Relaxed crystal structures

WRe2Fe8Be4Si (P4/mmm), relaxed in r2SCAN:
{"group": "P4/mmm", "cell": {"a": 5.636, "c": 5.686}, "sites": [["Si", "1a", 0, 0, 0], ["W", "1c", 0.5, 0.5, 0], ["Re", "2e", 0, 0.5, 0.5], ["Be", "1d", 0.5, 0.5, 0.5], ["Be", "1b", 0, 0, 0.5], ["Be", "2f", 0, 0.5, 0], ["Fe", "8r", 0.2439, 0.2439, 0.2464]]}
